Relaxed structures: Fm-3m BaF2(111) on R-3c LaAlO3(01-12)

5 cells of BaF2(111) on 3 of LaAlO3(01-12), with [1-21] along [2-201]; the film is strained by +4.2% and +0.3% in the plane and −1.7% along its normal. The learned potential PET-MAD placed the film on the substrate, for up to three pairs of terminations. DFT then relaxed up to 6 Å on each side of the interface, with the rest of the substrate held and the rest of the film rigid, and the same atoms of each slab alone.

The interface (30 Al, 30 Ba, 60 F, 30 La and 90 O atoms), relaxed in r2SCAN+rVV10:
240
Lattice="5.3394 5.3496 0 -10.6788 5.3496 0 0 0 53.76" pbc="T T F"
O -0.032 0.325 7.097
O -5.372 5.675 7.097
O -0.032 5.675 7.097
La -0.033 2.429 7.369
La -5.372 7.779 7.369
La -0.033 7.779 7.369
O -6.712 3.921 8.88
O -4.068 3.896 8.89
O -1.373 3.921 8.88
O 1.272 3.896 8.89
Al -5.38 5.266 8.889
Al -0.04 5.266 8.889
O -4.068 9.245 8.89
O -6.712 9.271 8.88
Al -5.38 10.616 8.889
O -1.364 1.41 9.133
O 1.316 1.389 9.131
O -4.024 6.739 9.131
O 1.316 6.739 9.131
O -6.704 6.76 9.133
O -1.364 6.76 9.133
Al -2.705 2.71 9.214
Al 2.634 2.71 9.214
Al -2.706 8.059 9.214
La -8.055 5.379 10.829
La -2.716 5.379 10.829
La 2.624 5.379 10.829
O -5.37 5.194 10.861
O -0.031 5.194 10.861
O -5.37 10.543 10.861
La -0.044 2.684 10.954
O -2.698 2.849 10.982
O 2.642 2.849 10.982
La -5.383 8.033 10.954
La -0.044 8.033 10.954
O -2.698 8.198 10.982
O -1.441 1.262 12.703
O 1.229 1.413 12.703
O -6.78 6.612 12.703
O -1.441 6.612 12.703
O -4.111 6.762 12.703
O 1.229 6.762 12.703
Al -2.7 2.675 12.809
Al 2.639 2.675 12.809
Al -5.37 5.35 12.809
Al -0.031 5.35 12.809
Al 5.309 5.35 12.809
Al -2.7 8.024 12.809
O -6.629 3.937 12.915
O -1.29 3.937 12.915
O -3.96 4.087 12.915
O 1.38 4.087 12.915
O -6.629 9.287 12.915
O -3.96 9.437 12.915
O -0.025 0.15 14.698
O -2.695 2.524 14.698
La -0.025 2.675 14.698
La -8.035 5.35 14.698
La -2.695 5.35 14.698
La 2.644 5.35 14.698
O -5.365 5.5 14.698
O -0.025 5.5 14.698
O -8.035 7.874 14.698
O -2.695 7.874 14.698
La -5.365 8.024 14.698
La -0.025 8.024 14.698
O -4.1 3.937 16.482
O 1.239 3.937 16.482
O -6.77 4.087 16.482
O -1.431 4.087 16.482
O 3.909 4.087 16.482
O -4.1 9.287 16.482
Al -2.69 2.675 16.588
Al 2.649 2.675 16.588
Al -5.36 5.35 16.588
Al -0.02 5.35 16.588
Al 5.319 5.35 16.588
Al -2.69 8.024 16.588
O -1.28 1.413 16.694
O -9.289 6.612 16.694
O -3.95 6.612 16.694
O 1.39 6.612 16.694
O -6.619 6.762 16.694
O -1.28 6.762 16.694
La -0.015 2.675 18.477
O -2.685 2.825 18.477
O 2.654 2.825 18.477
O -5.355 5.199 18.477
O -0.015 5.199 18.477
La -8.024 5.35 18.477
La -2.685 5.35 18.477
La 2.654 5.35 18.477
La -5.355 8.024 18.477
La -0.015 8.024 18.477
O -2.685 8.175 18.477
O -5.355 10.549 18.477
O -1.42 1.262 20.261
O 1.249 1.413 20.261
O -6.76 6.612 20.261
O -1.42 6.612 20.261
O -4.09 6.762 20.261
O 1.249 6.762 20.261
Al -2.674 2.678 20.361
Al 2.661 2.674 20.356
O -6.613 3.94 20.446
Al -5.354 5.347 20.37
Al -0.008 5.343 20.374
Al 5.329 5.348 20.376
Al -2.682 8.033 20.354
O -1.268 3.94 20.472
O -3.933 4.088 20.486
O 1.401 4.087 20.473
O -6.618 9.295 20.463
O -3.946 9.446 20.479
O -2.643 2.499 22.241
La 0.009 2.66 22.216
O -8.025 7.917 22.246
O -2.676 7.916 22.223
La -5.333 8.023 22.208
La -0.008 8.019 22.186
O -0.045 0.122 22.311
La 2.687 5.331 22.308
La -2.675 5.367 22.328
O -5.376 5.475 22.259
O 0.022 5.473 22.285
La -8.008 5.328 22.35
O -6.673 3.986 24.044
O -4.041 3.95 23.985
O -1.307 3.97 24.045
Al -2.674 2.7 24.064
O 1.33 3.996 24.141
O -4.014 6.717 24.136
Al -8.027 7.99 24.085
Al -2.669 8.011 24.085
O -4.045 9.288 24.063
O 1.287 1.41 24.235
O 3.974 3.988 24.186
Al -5.335 5.354 24.177
Al -0.034 5.405 24.206
O -6.646 6.759 24.194
O -1.286 6.78 24.163
O -1.333 1.384 24.34
Al -10.616 5.345 24.312
O 1.358 6.732 24.277
La -5.365 2.816 25.727
La -5.308 7.909 25.735
La -0.047 2.813 25.792
O -5.28 5.23 26.075
O -0.003 5.283 26.103
F -2.674 2.836 26.172
F 2.564 2.769 26.242
F -2.664 8.01 26.169
O -5.337 10.496 26.228
Ba 2.71 5.45 26.251
F -5.933 7.595 28.127
Ba -1.356 5.68 28.153
F 0.005 7.868 28.215
F -0.119 3.383 28.269
Ba -5.292 5.128 28.561
Ba -4.562 9.753 28.624
Ba 2.23 2.539 28.867
F 3.535 4.664 29.126
F -7.635 5.469 29.34
F -3.437 6.736 29.297
F 0.517 1.076 30.111
F -0.894 5.834 30.821
F -5.268 4.852 31.181
F -4.266 9.126 31.187
F -2.235 1.834 31.348
F 2.266 2.875 31.362
Ba 3.966 4.768 31.902
Ba -4.608 2.376 32.02
Ba -0.315 3.405 31.956
Ba -7.858 5.644 32.034
Ba -3.542 6.721 31.987
F 0.403 1.021 32.841
F -2.801 4.23 32.841
F 1.471 5.3 32.841
F -6.005 7.44 32.841
F -1.733 8.51 32.841
F -4.601 2.426 34.639
F -0.33 3.495 34.639
F 3.942 4.565 34.639
F -7.805 5.635 34.639
F -3.533 6.705 34.639
Ba 0.392 1.01 35.487
Ba -2.811 4.22 35.487
Ba 1.46 5.29 35.487
Ba -6.015 7.429 35.487
Ba -1.743 8.499 35.487
F -2.089 1.734 36.335
F 2.183 2.804 36.335
F -5.293 4.944 36.335
F -1.021 6.013 36.335
F -4.225 9.223 36.335
F 0.382 0.999 38.133
F -2.821 4.209 38.133
F 1.45 5.279 38.133
F -6.025 7.418 38.133
F -1.754 8.489 38.133
Ba -2.099 1.723 38.981
Ba 2.172 2.793 38.981
Ba -5.303 4.933 38.981
Ba -1.032 6.003 38.981
Ba -4.235 9.213 38.981
F -4.581 2.447 39.828
F -0.309 3.517 39.828
F 3.962 4.587 39.828
F -7.784 5.657 39.828
F -3.513 6.727 39.828
F -2.11 1.712 41.626
F 2.162 2.782 41.626
F -5.313 4.922 41.626
F -1.042 5.992 41.626
F -4.245 9.202 41.626
Ba -4.596 2.439 42.487
Ba -0.324 3.509 42.487
Ba 3.947 4.578 42.487
Ba -7.799 5.648 42.487
Ba -3.528 6.718 42.487
F 0.406 1.025 43.354
F -2.798 4.235 43.354
F 1.474 5.305 43.354
F -6.001 7.445 43.354
F -1.73 8.514 43.354
F -4.597 2.428 45.11
F -0.325 3.498 45.11
F 3.946 4.568 45.11
F -7.8 5.638 45.11
F -3.529 6.708 45.11
Ba 0.395 1.009 45.971
Ba -2.809 4.219 45.971
Ba 1.463 5.289 45.971
Ba -6.013 7.429 45.971
Ba -1.741 8.499 45.971
F -2.091 1.73 46.73
F 2.181 2.8 46.73
F -5.295 4.939 46.73
F -1.023 6.009 46.73
F -4.227 9.219 46.73

The strained slab of Fm-3m BaF2(111) alone (30 Ba and 60 F atoms), relaxed in r2SCAN+rVV10:
90
Lattice="5.3394 5.3496 0 -10.6788 5.3496 0 0 0 32" pbc="T T F"
F 0.411 0.603 6.504
F -2.791 3.813 6.506
F 1.48 4.883 6.505
F -5.994 7.023 6.505
F -1.725 8.093 6.504
Ba -2.082 1.32 7.266
Ba 2.191 2.392 7.266
Ba -5.286 4.53 7.265
Ba -1.014 5.598 7.265
Ba -4.216 8.811 7.264
F -0.285 3.114 8.124
F 3.982 4.187 8.126
F -7.762 5.255 8.125
F -3.489 6.323 8.125
F 0.78 7.395 8.123
F -2.09 1.32 9.881
F 2.186 2.387 9.882
F -5.288 4.528 9.88
F -1.016 5.596 9.88
F -4.222 8.806 9.879
Ba -0.295 3.11 10.749
Ba 3.977 4.18 10.749
Ba -7.769 5.251 10.748
Ba -3.498 6.32 10.747
Ba 0.776 7.39 10.748
F 0.43 0.629 11.607
F -2.773 3.839 11.607
F 1.498 4.909 11.607
F -5.977 7.048 11.607
F -1.705 8.118 11.607
F -0.302 3.104 13.405
F 3.969 4.174 13.405
F -7.777 5.244 13.405
F -3.506 6.314 13.405
F 0.766 7.383 13.405
Ba 0.42 0.618 14.253
Ba -2.784 3.828 14.253
Ba 1.488 4.898 14.253
Ba -5.987 7.038 14.253
Ba -1.716 8.108 14.253
F -2.061 1.342 15.1
F 2.21 2.412 15.1
F -5.265 4.552 15.1
F -0.994 5.622 15.1
F -4.197 8.832 15.1
F 0.41 0.607 16.898
F -2.794 3.817 16.898
F 1.478 4.887 16.898
F -5.997 7.027 16.898
F -1.726 8.097 16.898
Ba -2.072 1.332 17.747
Ba 2.2 2.401 17.747
Ba -5.275 4.541 17.747
Ba -1.004 5.611 17.747
Ba -4.208 8.821 17.747
F -0.282 3.125 18.594
F 3.99 4.195 18.594
F -7.757 5.265 18.594
F -3.485 6.335 18.594
F 0.786 7.405 18.594
F -2.082 1.321 20.392
F 2.19 2.39 20.392
F -5.286 4.53 20.392
F -1.014 5.6 20.392
F -4.218 8.81 20.392
Ba -0.296 3.117 21.252
Ba 3.975 4.187 21.252
Ba -7.772 5.257 21.252
Ba -3.5 6.327 21.252
Ba 0.771 7.396 21.252
F 0.434 0.633 22.119
F -2.77 3.843 22.119
F 1.502 4.913 22.119
F -5.974 7.053 22.119
F -1.702 8.123 22.119
F -0.298 3.106 23.875
F 3.974 4.176 23.875
F -7.773 5.246 23.875
F -3.501 6.316 23.875
F 0.77 7.386 23.875
Ba 0.422 0.618 24.737
Ba -2.781 3.827 24.737
Ba 1.49 4.897 24.737
Ba -5.985 7.037 24.737
Ba -1.714 8.107 24.737
F -2.063 1.338 25.496
F 2.208 2.408 25.496
F -5.267 4.548 25.496
F -0.995 5.618 25.496
F -4.199 8.827 25.496
